Relaxed structures from a DFT study of interstitial H in amorphous In-Ga-Zn oxide (In:Ga:Zn = 3:1:1)

They can include metastable forms and reference structures, such as a clean host or a free molecule. Learned potentials proposed many of the starting structures, and made any amorphous part.

A periodic cell (Ga14HIn42O98Zn14, charge +1), relaxed in HSE06:
169
Lattice="12.9744 0 0 0 12.9744 0 0 0 12.9744" pbc="T T T"
O 9.072 6.814 0.055
O 2.887 7.83 0.106
O 1.556 0.781 0.326
In 0.964 6.885 0.447
O 10.08 4.233 0.542
O 4.601 0.416 0.594
In 3.305 1.987 0.555
O 11.837 2.393 0.613
O 7.993 1.614 0.65
O 5.151 3.264 0.678
In 10.439 11.693 0.826
O 5.753 7.532 0.972
O 0.274 4.988 1.056
O 12.354 10.688 1.151
In 9.89 2.198 1.31
Zn 5.034 5.24 1.282
In 0.996 12.068 1.29
In 6.232 9.739 1.386
O 2.459 10.683 1.433
O 11.773 7.345 1.5
Zn 9.039 5.51 1.553
In 6.928 2.98 1.807
H 6.312 7.56 1.767
O 6.975 5.116 1.882
Zn 3.447 7.643 2.015
O 9.447 10.442 2.192
O 10.241 0.261 2.258
O 3.494 5.708 2.289
In 5.273 0.002 2.434
O 1.336 7.733 2.402
O 6.71 11.567 2.379
O 2.777 2.301 2.501
In 12.661 9.06 2.534
Zn 12.22 5.67 2.605
O 4.373 9.245 2.705
O 8.793 3.045 2.892
O 7.084 8.604 2.994
O 9.109 6.628 3.099
O 5.866 1.81 3.182
Ga 3.065 10.498 3.232
O 0.459 12.855 3.169
In 2.523 4.157 3.258
Zn 7.168 6.466 3.309
In 8.593 12.024 3.285
O 3.558 12.34 3.421
In 9.178 8.829 3.574
Zn 11.58 0.423 3.689
O 1.234 10.107 3.829
O 11.164 4.728 3.91
O 0.815 5.146 3.896
In 2.087 0.948 3.966
O 11.323 8.675 4.056
Zn 1.564 6.869 4.155
Zn 5.306 8.609 4.34
O 8.456 0.508 4.748
Ga 5.168 2.472 4.722
O 4.143 4.017 4.708
O 5.998 6.737 4.764
O 11.246 1.936 4.914
In 9.11 2.517 4.863
O 1.446 2.75 4.867
In 9.826 5.918 4.939
O 3.299 7.436 4.886
O 8.926 10.592 4.856
Ga 0.357 11.38 4.909
O 11.572 11.854 4.898
In 12.561 3.699 5.029
O 3.707 10.296 5.15
O 3.835 1.349 5.316
Zn 4.178 12.362 5.419
O 8.937 7.77 5.482
O 1.577 12.551 5.635
O 8.565 4.445 5.745
In 4.323 5.828 5.725
O 6.639 2.553 5.816
O 0.742 7.408 5.938
In 2.184 9.017 5.856
Zn 7.369 10.594 5.91
O 6.007 11.979 5.93
In 11.797 8.306 6.014
O 6.183 9.087 6.213
O 0.383 10.064 6.343
In 10.234 11.329 6.403
In 2.762 2.841 6.522
O 11.134 6.381 6.529
In 7.226 7.296 6.484
In 7.372 0.562 6.578
Ga 7.071 4.068 6.793
O 2.605 5.093 6.927
In 11.398 1.455 7.058
O 9.256 1.854 7.067
O 12.368 3.33 7.062
O 5.957 5.594 7.134
In 4.809 10.333 7.18
Zn 0.919 6.031 7.287
O 8.373 11.697 7.336
O 10.907 9.582 7.436
Ga 1.987 12.693 7.422
O 3.766 12.166 7.505
O 3.293 9.004 7.612
O 1.727 1.486 7.706
O 4.389 3.354 7.72
O 11.443 12.464 7.764
In 10.184 6.24 8.347
O 8.143 6.694 8.251
In 12.804 10.299 8.35
O 6.456 0.861 8.439
O 7.264 3.607 8.566
Ga 3.438 4.76 8.685
O 12.813 5.692 8.798
O 1.343 11.631 8.794
O 5.804 10.701 9.047
In 9.16 2.521 9.102
Ga 5.58 2.603 9.147
Ga 2.622 8.341 9.139
O 11.364 1.839 9.221
In 12.359 3.703 9.158
O 0.796 8.545 9.168
O 3.184 6.565 9.291
Zn 10.106 9.326 9.3
In 7.719 11.849 9.324
In 4.826 12.712 9.296
O 1.907 3.857 9.442
O 10.268 4.435 9.35
In 6.628 5.707 9.374
Zn 2.279 1.92 9.536
O 10.82 7.627 9.705
O 4.106 1.572 9.759
O 9.029 0.385 9.886
O 4.896 4.548 9.902
In 11.043 12.807 9.946
O 11.554 10.703 9.984
O 8.533 10.072 10.065
In 12.748 7.032 10.361
O 1.008 0.799 10.503
Ga 1.797 12.129 10.549
O 5.879 7.479 10.562
O 3.527 8.933 10.657
In 5.705 9.532 10.796
O 3.578 11.886 10.801
O 6.227 2.574 10.991
O 6.476 12.543 10.96
O 7.693 5.455 11.104
O 9.175 2.697 11.173
Ga 1.685 4.242 11.246
In 3.778 6.828 11.337
O 12.939 3.489 11.386
In 9.537 4.735 11.449
O 1.589 6.039 11.517
In 7.737 1.179 11.624
Ga 5.047 3.775 11.76
O 11.414 5.823 11.864
Ga 8.774 10.108 11.913
In 12.269 10.206 11.904
O 1.233 10.944 11.855
O 3.098 3.364 11.997
O 11.691 12.586 12.035
O 12.785 8.168 12.131
In 12.903 1.372 12.168
Zn 4.98 12.254 12.163
O 5.058 5.572 12.336
In 7.069 6.989 12.335
O 7.267 9.197 12.425
O 10.391 9.3 12.392
In 2.92 9.864 12.529
O 8.912 11.825 12.47
O 4.966 10.332 12.69
Ga 10.813 7.476 12.849
Ga 11.964 4.223 12.973

A periodic cell (Ga14HIn42O98Zn14, charge -1), relaxed in r2SCAN:
169
Lattice="12.9744 0 0 0 12.9744 0 0 0 12.9744" pbc="T T T"
O 9.011 6.611 0.044
Ga 12.001 4.233 0.065
O 2.997 7.725 0.094
O 1.635 0.73 0.268
In 1.086 6.849 0.467
O 4.733 0.34 0.59
In 3.404 1.889 0.558
O 5.186 3.182 0.631
O 10.135 4.23 0.621
O 8.044 1.512 0.681
O 11.929 2.413 0.712
In 10.442 11.727 0.809
O 0.344 4.981 1.107
O 12.338 10.644 1.118
H 6.343 11.307 1.184
In 0.99 12.024 1.217
In 9.945 2.2 1.339
O 5.895 7.415 1.316
Zn 5.059 5.089 1.391
In 6.192 9.532 1.427
O 2.431 10.605 1.385
O 11.745 7.321 1.531
Zn 8.992 5.395 1.677
In 6.959 2.887 1.836
O 7.016 4.982 1.819
Zn 3.775 7.515 1.87
O 10.359 0.297 2.28
O 9.566 10.494 2.258
O 3.526 5.638 2.372
O 1.319 7.696 2.424
In 5.46 12.776 2.397
O 2.756 2.268 2.462
In 12.676 9.043 2.531
Zn 12.273 5.712 2.642
O 4.335 9.188 2.709
Zn 6.949 6.847 2.943
O 8.824 2.96 2.96
O 8.963 6.729 3.049
O 5.821 1.751 3.129
O 0.473 12.821 3.13
Ga 3.042 10.471 3.181
In 2.467 4.096 3.28
O 7.104 8.993 3.312
O 3.603 12.3 3.352
O 6.859 11.876 3.487
In 8.897 12.108 3.466
Zn 11.689 0.521 3.738
In 9.251 8.883 3.652
O 1.213 10.104 3.829
In 2.141 0.885 3.931
O 11.152 4.748 3.881
O 0.819 5.19 3.96
O 11.376 8.638 4.095
Zn 1.618 6.911 4.178
Zn 5.053 8.521 4.439
O 6.01 6.681 4.643
Ga 5.219 2.374 4.705
O 4.152 3.9 4.723
O 1.438 2.717 4.823
In 9.773 5.944 4.861
Zn 6.95 10.489 4.926
Ga 0.304 11.379 4.896
O 11.527 11.914 4.923
O 11.334 1.995 4.966
In 9.184 2.537 4.974
O 3.328 7.446 4.968
O 8.921 10.57 4.975
O 8.819 0.476 5.058
In 12.58 3.797 5.116
O 3.709 10.295 5.091
O 3.868 1.27 5.329
Zn 4.25 12.291 5.383
O 9.022 7.782 5.531
In 4.362 5.759 5.646
O 1.575 12.518 5.615
O 6.684 2.474 5.827
O 8.576 4.458 5.77
In 2.168 9.097 5.883
O 0.807 7.429 6.019
In 11.819 8.275 6.082
O 6.112 9.026 6.129
O 6.022 11.856 6.078
O 0.325 10.098 6.346
In 7.229 7.289 6.379
In 2.792 2.801 6.478
O 11.148 6.31 6.478
In 10.133 11.366 6.468
In 7.417 0.428 6.654
Ga 7.075 4.036 6.781
O 2.61 4.976 6.83
In 11.442 1.452 7.128
O 12.405 3.33 7.128
O 5.95 5.565 7.087
O 9.336 1.971 7.186
In 4.955 10.34 7.234
Ga 2.028 12.657 7.401
Zn 1.152 6.181 7.495
O 10.867 9.582 7.472
O 3.795 12.158 7.527
O 3.28 9.162 7.63
O 8.48 11.841 7.604
O 1.721 1.458 7.662
O 4.397 3.337 7.809
O 11.492 12.442 7.846
O 8.13 6.679 8.196
In 10.191 6.236 8.306
In 12.692 10.456 8.347
O 6.403 0.852 8.463
O 7.207 3.623 8.578
Ga 3.354 4.757 8.63
O 12.781 5.756 8.805
O 1.363 11.634 8.807
O 2.767 6.588 8.953
Ga 5.562 2.47 9.078
Ga 2.477 8.439 9.066
O 0.655 8.658 9.133
O 5.825 10.689 9.141
In 9.181 2.586 9.187
In 12.377 3.752 9.197
O 11.372 1.866 9.311
In 6.602 5.698 9.33
Zn 10.047 9.296 9.278
O 1.836 3.817 9.424
O 10.27 4.488 9.436
In 4.8 12.649 9.376
Zn 2.241 1.884 9.492
In 7.763 11.807 9.521
O 10.762 7.605 9.741
O 4.052 1.527 9.793
O 8.988 0.463 10.043
O 4.62 4.89 10.014
O 8.448 9.909 10.11
O 11.452 10.723 10.068
In 11.004 12.845 10.052
In 12.725 7.083 10.384
O 0.954 0.805 10.484
O 5.781 7.376 10.5
O 3.419 8.81 10.592
Ga 1.782 12.149 10.572
In 5.724 9.395 10.777
O 6.146 2.688 10.9
O 3.544 11.839 10.874
O 6.434 12.589 11.033
O 7.582 5.405 11.107
Ga 1.7 4.189 11.25
In 3.747 6.714 11.168
O 9.114 2.795 11.269
O 12.933 3.507 11.434
In 9.491 4.842 11.528
O 1.66 5.984 11.492
In 7.629 1.295 11.639
Ga 4.983 3.828 11.761
O 11.461 5.858 11.934
In 12.251 10.108 11.919
O 1.172 10.985 11.875
O 3.097 3.316 12.014
Ga 8.78 9.867 11.954
O 0.126 8.214 12.113
O 11.662 12.679 12.129
In 12.94 1.407 12.205
Zn 5.007 12.015 12.263
O 7.252 8.976 12.435
O 10.42 9.084 12.396
O 8.972 11.608 12.39
O 5.011 5.583 12.465
In 6.899 6.812 12.485
In 2.817 9.743 12.452
O 4.877 10.091 12.57
Ga 10.714 7.333 12.97

A periodic cell (Ga14HIn42O98Zn14, charge -1), relaxed in HSE06:
169
Lattice="12.9744 0 0 0 12.9744 0 0 0 12.9744" pbc="T T T"
Ga 11.981 4.242 0.048
O 8.989 6.621 0.044
O 2.988 7.74 0.107
O 1.613 0.727 0.302
In 1.092 6.856 0.456
O 4.701 0.315 0.621
O 8.059 1.561 0.646
In 3.398 1.878 0.568
O 5.194 3.158 0.624
O 10.115 4.23 0.605
O 11.909 2.424 0.688
In 10.455 11.725 0.824
O 0.301 5.02 1.082
O 12.347 10.648 1.103
H 6.34 11.291 1.183
In 0.996 12.019 1.248
In 9.948 2.204 1.345
O 5.923 7.422 1.298
Zn 5.076 5.056 1.379
In 6.198 9.53 1.431
O 2.436 10.614 1.385
O 11.665 7.349 1.545
Zn 8.972 5.411 1.664
In 6.968 2.872 1.845
Zn 3.845 7.488 1.834
O 7.01 4.953 1.862
O 10.358 0.296 2.281
O 9.637 10.496 2.306
O 3.539 5.622 2.355
O 1.214 7.661 2.429
In 5.444 12.77 2.418
O 2.755 2.266 2.465
In 12.618 9.041 2.535
Zn 12.286 5.746 2.645
O 4.331 9.174 2.706
O 8.833 2.924 2.967
Zn 6.957 6.853 2.955
O 5.819 1.745 3.126
O 8.963 6.719 3.066
O 0.486 12.832 3.139
Ga 3.025 10.45 3.183
In 2.498 4.089 3.287
O 7.125 8.999 3.295
O 3.602 12.282 3.369
O 6.88 11.883 3.458
In 8.909 12.098 3.476
Zn 11.691 0.506 3.747
In 9.252 8.879 3.672
O 1.182 10.106 3.803
In 2.148 0.885 3.937
O 11.188 4.789 3.923
O 0.853 5.156 3.956
O 11.365 8.634 4.127
Zn 1.601 6.903 4.176
Zn 5.002 8.514 4.456
O 5.976 6.697 4.637
Ga 5.222 2.366 4.704
O 4.166 3.897 4.715
O 1.456 2.702 4.836
In 9.77 5.944 4.875
Zn 6.951 10.482 4.906
Ga 0.321 11.369 4.908
O 11.339 1.996 4.968
In 9.196 2.525 4.977
O 3.304 7.419 4.99
O 8.924 10.574 4.989
O 11.549 11.915 4.952
O 8.808 0.476 5.059
In 12.601 3.776 5.105
O 3.675 10.26 5.083
O 3.873 1.269 5.327
Zn 4.218 12.271 5.392
O 8.976 7.763 5.525
In 4.358 5.743 5.645
O 1.598 12.506 5.618
O 6.677 2.46 5.83
O 8.575 4.442 5.752
In 2.17 9.07 5.916
O 0.797 7.425 6.031
In 11.826 8.277 6.1
O 6.092 9.027 6.126
O 6.006 11.84 6.059
In 7.192 7.289 6.365
O 0.354 10.093 6.358
In 2.804 2.791 6.484
O 11.101 6.353 6.516
In 10.135 11.379 6.475
In 7.394 0.406 6.63
Ga 7.08 4.026 6.769
O 2.625 4.959 6.833
In 11.442 1.467 7.133
O 12.421 3.328 7.12
O 5.947 5.548 7.057
O 9.36 1.992 7.181
In 4.965 10.334 7.247
Ga 2.04 12.654 7.404
Zn 1.175 6.177 7.508
O 10.891 9.612 7.465
O 3.801 12.136 7.532
O 3.288 9.165 7.649
O 8.479 11.862 7.596
O 1.755 1.451 7.666
O 4.398 3.332 7.815
O 11.484 12.465 7.851
O 8.074 6.687 8.185
In 10.115 6.254 8.308
In 12.709 10.462 8.348
O 6.404 0.839 8.444
O 7.208 3.624 8.564
Ga 3.356 4.747 8.635
O 12.825 5.744 8.837
O 1.358 11.651 8.809
O 2.775 6.589 8.937
Ga 5.57 2.461 9.066
Ga 2.482 8.431 9.08
O 0.661 8.663 9.139
O 5.83 10.687 9.15
In 9.193 2.599 9.165
In 12.363 3.767 9.186
O 11.381 1.881 9.31
In 6.582 5.688 9.325
Zn 10.076 9.332 9.282
O 1.855 3.812 9.435
O 10.267 4.505 9.41
In 4.805 12.647 9.372
Zn 2.253 1.881 9.501
In 7.765 11.835 9.509
O 10.755 7.616 9.699
O 4.069 1.516 9.777
O 9.003 0.467 10.046
O 4.621 4.902 10.012
In 11.012 12.858 10.05
O 8.489 9.971 10.106
O 11.491 10.74 10.071
In 12.689 7.094 10.364
O 0.985 0.803 10.517
O 5.768 7.382 10.502
O 3.415 8.794 10.609
Ga 1.788 12.139 10.577
In 5.699 9.395 10.775
O 6.145 2.702 10.886
O 3.554 11.848 10.865
O 6.447 12.617 11.022
O 7.605 5.455 11.073
O 9.093 2.821 11.221
In 3.753 6.706 11.179
Ga 1.703 4.184 11.254
O 12.937 3.512 11.434
In 9.48 4.844 11.519
O 1.707 5.971 11.515
In 7.636 1.325 11.618
Ga 4.974 3.815 11.763
O 11.421 5.861 11.915
Ga 8.779 9.888 11.948
In 12.263 10.096 11.918
O 1.186 10.952 11.86
O 3.097 3.296 12.02
O 0.088 8.18 12.106
O 11.654 12.7 12.117
In 12.944 1.406 12.215
Zn 5.024 12.035 12.256
O 7.246 8.991 12.401
O 10.418 9.088 12.363
O 5.03 5.575 12.457
In 6.903 6.837 12.452
In 2.834 9.751 12.467
O 8.964 11.603 12.456
O 4.879 10.103 12.559
Ga 10.693 7.341 12.962

A periodic cell (Ga14HIn42O98Zn14, charge -1), relaxed in r2SCAN:
169
Lattice="12.9744 0 0 0 12.9744 0 0 0 12.9744" pbc="T T T"
Ga 11.944 4.314 0.023
O 3.03 7.76 0.128
O 8.954 6.776 0.154
H 6.035 0.257 0.39
O 1.208 1.088 0.524
In 3.141 1.946 0.518
In 1.076 6.909 0.461
O 8.096 1.605 0.648
O 11.807 2.498 0.595
O 5.096 3.056 0.625
O 10.049 4.301 0.557
O 3.606 12.906 0.659
In 10.457 11.764 0.826
O 0.294 5.034 1.062
O 12.367 10.78 1.125
In 1.202 12.151 1.172
Zn 5.009 5.034 1.327
O 5.883 7.465 1.253
In 9.929 2.258 1.364
O 11.723 7.411 1.497
In 6.273 9.626 1.484
O 2.235 10.425 1.496
Zn 8.926 5.421 1.653
In 6.918 2.862 1.802
O 6.929 4.965 1.825
Zn 3.869 7.524 1.892
O 9.433 10.471 2.147
In 5.158 12.924 2.105
O 10.253 0.299 2.286
O 3.496 5.639 2.296
O 1.261 7.691 2.416
O 6.628 11.533 2.438
O 2.89 2.27 2.542
In 12.725 9.14 2.485
Zn 12.261 5.795 2.606
O 4.381 9.221 2.72
O 8.787 3.077 2.928
Zn 6.911 6.828 2.907
O 5.846 1.656 3.13
O 8.941 6.688 3.084
Ga 3.054 10.43 3.217
O 0.508 12.755 3.176
In 2.484 4.113 3.285
O 7.119 8.873 3.291
In 8.506 12.028 3.258
O 3.576 12.258 3.408
In 9.233 8.868 3.591
Zn 11.636 0.42 3.661
O 11.152 4.769 3.819
O 0.81 5.171 3.923
O 1.284 10.038 3.935
In 2.122 0.895 3.958
O 11.371 8.744 4.035
Zn 1.616 6.894 4.128
Zn 5.304 8.703 4.423
Ga 5.179 2.391 4.65
O 4.146 3.951 4.721
O 6.021 6.746 4.672
O 8.475 0.497 4.758
O 1.426 2.727 4.842
O 11.275 1.949 4.897
In 9.12 2.505 4.89
In 9.767 5.915 4.856
O 3.31 7.444 4.904
O 8.975 10.637 4.855
Ga 0.38 11.388 4.904
O 11.608 11.923 4.943
In 12.538 3.753 5.019
O 3.798 10.241 5.172
O 3.857 1.293 5.325
Zn 4.266 12.301 5.33
O 9.076 7.817 5.542
In 4.364 5.824 5.65
O 1.619 12.529 5.654
O 6.655 2.538 5.761
O 8.6 4.438 5.799
O 0.743 7.405 5.939
In 2.172 9.03 5.864
Zn 7.401 10.526 5.873
In 11.769 8.273 6.005
O 6.047 11.922 5.961
O 6.228 9.052 6.297
In 7.277 7.248 6.38
O 0.365 10.087 6.363
In 10.253 11.324 6.406
In 2.792 2.841 6.484
O 11.17 6.284 6.456
In 7.386 0.526 6.58
Ga 7.05 4.054 6.766
O 2.611 5.079 6.895
In 11.457 1.431 7.051
O 9.294 1.82 7.073
O 12.372 3.338 7.057
O 5.959 5.588 7.097
In 4.834 10.324 7.209
Zn 0.938 6.046 7.291
O 8.388 11.665 7.353
Ga 2.046 12.694 7.431
O 10.901 9.566 7.454
O 3.817 12.182 7.521
O 3.264 9.049 7.635
O 1.735 1.494 7.693
O 4.412 3.349 7.731
O 11.477 12.432 7.798
O 8.158 6.682 8.21
In 10.211 6.218 8.29
O 6.454 0.89 8.42
In 12.802 10.34 8.357
O 7.263 3.613 8.55
Ga 3.447 4.776 8.654
O 12.812 5.731 8.801
O 1.363 11.671 8.831
In 9.16 2.511 9.101
Ga 5.606 2.581 9.122
In 12.365 3.726 9.146
Ga 2.592 8.359 9.148
O 0.769 8.559 9.14
O 5.823 10.651 9.073
O 11.398 1.824 9.235
O 3.166 6.578 9.24
Zn 10.118 9.296 9.308
In 7.732 11.769 9.341
In 4.864 12.701 9.332
O 1.897 3.871 9.405
O 10.265 4.433 9.363
In 6.637 5.737 9.363
Zn 2.313 1.947 9.509
O 10.819 7.597 9.685
O 4.125 1.58 9.789
O 9 0.372 9.869
O 4.869 4.603 9.927
In 11.004 12.772 9.946
O 11.563 10.673 10.028
O 8.552 10.007 10.096
In 12.745 7.079 10.402
O 1.121 0.868 10.585
O 5.831 7.462 10.612
Ga 1.866 12.175 10.571
O 3.483 8.933 10.676
O 3.639 11.867 10.825
In 5.682 9.543 10.873
O 6.459 12.498 10.937
O 6.26 2.573 10.964
O 7.66 5.47 11.117
O 9.181 2.675 11.179
Ga 1.67 4.248 11.214
In 3.803 6.775 11.299
O 12.892 3.57 11.356
In 9.498 4.732 11.464
O 1.622 6.038 11.501
In 7.733 1.115 11.648
Ga 5.03 3.719 11.745
O 11.389 5.919 11.903
O 1.266 11.093 11.949
O 3.072 3.361 11.968
Ga 8.788 10.037 11.953
In 12.315 10.204 11.955
O 11.638 12.646 11.999
In 12.771 1.454 12.079
O 0.137 8.284 12.1
Zn 4.976 12.299 12.299
O 5.049 5.503 12.409
O 10.424 9.206 12.362
O 8.937 11.787 12.428
In 6.94 6.906 12.472
O 7.261 9.155 12.464
In 2.902 9.821 12.566
O 4.948 10.314 12.762
Ga 10.656 7.428 12.957

A periodic cell (Ga14HIn42O98Zn14, charge -1), relaxed in HSE06:
169
Lattice="12.9744 0 0 0 12.9744 0 0 0 12.9744" pbc="T T T"
Ga 11.933 4.316 0.001
O 8.941 6.78 0.147
O 3.012 7.784 0.13
H 6.109 0.261 0.419
In 1.079 6.914 0.45
O 1.222 1.032 0.506
In 3.14 1.939 0.524
O 10.043 4.298 0.547
O 8.113 1.655 0.61
O 11.802 2.502 0.566
O 5.099 3.059 0.618
O 3.673 12.941 0.654
In 10.452 11.749 0.844
O 0.258 5.067 1.039
O 12.356 10.756 1.121
O 5.898 7.468 1.24
In 1.15 12.127 1.199
Zn 5.018 5.022 1.314
In 9.939 2.253 1.358
O 11.641 7.423 1.521
In 6.275 9.625 1.477
O 2.267 10.468 1.483
Zn 8.919 5.434 1.643
In 6.927 2.857 1.792
O 6.929 4.949 1.846
Zn 3.901 7.517 1.869
In 5.193 12.923 2.102
O 9.481 10.47 2.207
O 10.266 0.297 2.277
O 3.504 5.637 2.29
O 1.166 7.665 2.415
O 6.649 11.522 2.44
O 2.842 2.279 2.529
In 12.651 9.114 2.497
Zn 12.26 5.804 2.604
O 4.381 9.224 2.709
O 8.799 3.04 2.923
Zn 6.917 6.826 2.913
O 5.839 1.674 3.113
O 8.94 6.677 3.101
Ga 3.058 10.437 3.211
O 0.52 12.762 3.184
In 2.508 4.114 3.289
O 7.125 8.877 3.272
In 8.512 11.999 3.289
O 3.601 12.26 3.408
In 9.22 8.856 3.625
Zn 11.633 0.404 3.676
O 11.179 4.797 3.867
O 0.833 5.138 3.919
O 1.284 10.034 3.92
In 2.138 0.892 3.958
Zn 1.589 6.885 4.125
O 11.352 8.73 4.076
Zn 5.322 8.737 4.415
Ga 5.188 2.389 4.646
O 4.16 3.952 4.709
O 5.988 6.782 4.666
O 8.474 0.489 4.762
O 11.27 1.946 4.905
In 9.121 2.493 4.881
O 1.442 2.711 4.859
In 9.76 5.913 4.873
O 3.275 7.42 4.908
O 8.977 10.628 4.892
Ga 0.402 11.376 4.911
In 12.557 3.729 5.012
O 11.629 11.904 4.954
O 3.809 10.223 5.169
O 3.867 1.295 5.315
Zn 4.277 12.294 5.33
O 9.02 7.791 5.545
In 4.357 5.822 5.629
O 1.644 12.518 5.648
O 6.653 2.524 5.762
O 8.594 4.419 5.778
In 2.185 9.016 5.858
Zn 7.419 10.532 5.942
O 0.737 7.402 5.957
In 11.786 8.269 6.03
O 6.054 11.924 5.979
O 6.228 9.062 6.324
In 7.234 7.245 6.38
O 0.401 10.082 6.373
In 10.27 11.333 6.416
In 2.809 2.829 6.487
O 11.121 6.323 6.493
In 7.388 0.524 6.583
Ga 7.05 4.044 6.755
O 2.633 5.069 6.894
In 11.433 1.455 7.058
O 9.285 1.833 7.073
O 12.37 3.34 7.052
O 5.951 5.57 7.057
In 4.83 10.319 7.224
Zn 0.97 6.04 7.307
O 10.934 9.588 7.447
O 8.407 11.686 7.375
Ga 2.058 12.689 7.426
O 3.824 12.164 7.529
O 3.259 9.052 7.638
O 1.767 1.486 7.689
O 4.415 3.341 7.733
O 11.458 12.468 7.796
O 8.104 6.678 8.209
In 10.141 6.237 8.296
O 6.455 0.883 8.416
In 12.834 10.327 8.362
O 7.258 3.614 8.539
Ga 3.452 4.772 8.653
O 12.858 5.717 8.827
O 1.361 11.681 8.826
In 9.155 2.521 9.088
Ga 5.602 2.571 9.11
In 12.331 3.744 9.139
O 5.828 10.655 9.088
O 11.383 1.846 9.231
O 3.167 6.582 9.245
Ga 2.6 8.357 9.154
O 0.778 8.561 9.164
O 10.25 4.453 9.346
Zn 10.147 9.324 9.309
In 4.865 12.697 9.335
O 1.924 3.867 9.411
In 6.622 5.72 9.37
In 7.738 11.79 9.355
Zn 2.315 1.943 9.511
O 10.824 7.605 9.649
O 4.131 1.567 9.775
O 9.008 0.381 9.884
O 4.868 4.614 9.919
In 11.007 12.786 9.942
O 11.592 10.689 10.019
O 8.575 10.037 10.087
In 12.725 7.073 10.391
O 1.124 0.859 10.587
O 5.818 7.465 10.62
Ga 1.862 12.166 10.574
O 3.483 8.931 10.684
O 3.635 11.867 10.82
In 5.671 9.534 10.868
O 6.469 12.533 10.929
O 6.24 2.595 10.952
O 9.145 2.706 11.142
O 7.671 5.506 11.103
Ga 1.671 4.248 11.206
O 12.895 3.569 11.343
In 3.794 6.782 11.304
In 9.482 4.735 11.463
O 1.641 6.033 11.515
In 7.708 1.166 11.63
Ga 5.005 3.721 11.744
O 11.356 5.911 11.882
Ga 8.79 10.032 11.941
In 12.313 10.186 11.945
O 1.26 11.055 11.931
O 3.058 3.345 11.975
O 11.637 12.659 11.984
In 12.786 1.447 12.082
O 0.073 8.242 12.107
O 10.422 9.197 12.337
Zn 4.998 12.305 12.294
O 5.034 5.507 12.397
O 7.259 9.159 12.446
In 6.941 6.924 12.456
O 8.95 11.756 12.46
In 2.921 9.844 12.569
O 4.961 10.313 12.75
Ga 10.647 7.425 12.946
